Relaxed surfaces of Ca3Te4Sn2 (R-3m)

Miller indices refer to the conventional cell with roughly a = 4.6 Å, c = 52.2 Å. A slab's termination, or an adsorbate's site, needn't be the most stable one. Unless it was free, the lattice is the bulk crystal's, which may come from another functional.

A (1 0 -1 10) slab (12 Ca, 8 Sn and 16 Te atoms), relaxed in r2SCAN:
36
Lattice="4.6635 0 0 0 21.5327 0 0 0 27.1134" pbc="T T F"
Sn 0 10.259 7.698
Te 2.332 8.516 8.639
Te 2.332 3.798 8.715
Te 2.332 16.216 8.655
Ca 0 5.906 8.902
Te 2.332 20.727 8.863
Ca 0 1.378 8.999
Ca 0 18.291 9.181
Sn 0 12.397 9.885
Sn 2.332 14.059 10.417
Ca 2.332 3.885 11.943
Te 0 6.173 11.941
Ca 2.332 8.489 11.886
Te 0 10.536 11.977
Te 0 1.676 12.059
Ca 2.332 20.845 12.062
Te 0 18.774 12.194
Sn 2.332 15.155 13.142
Sn 0 16.618 13.972
Te 2.332 12.998 14.92
Te 2.332 8.564 15.054
Ca 0 10.927 15.051
Te 2.332 21.236 15.136
Ca 0 1.751 15.228
Te 2.332 4.067 15.172
Ca 0 6.355 15.17
Sn 0 17.713 16.697
Sn 2.332 19.376 17.229
Ca 2.332 13.482 17.932
Ca 2.332 8.862 18.114
Ca 2.332 4.333 18.212
Te 0 11.045 18.251
Te 0 6.442 18.398
Te 0 1.724 18.474
Te 0 15.556 18.459
Sn 2.332 21.514 19.415
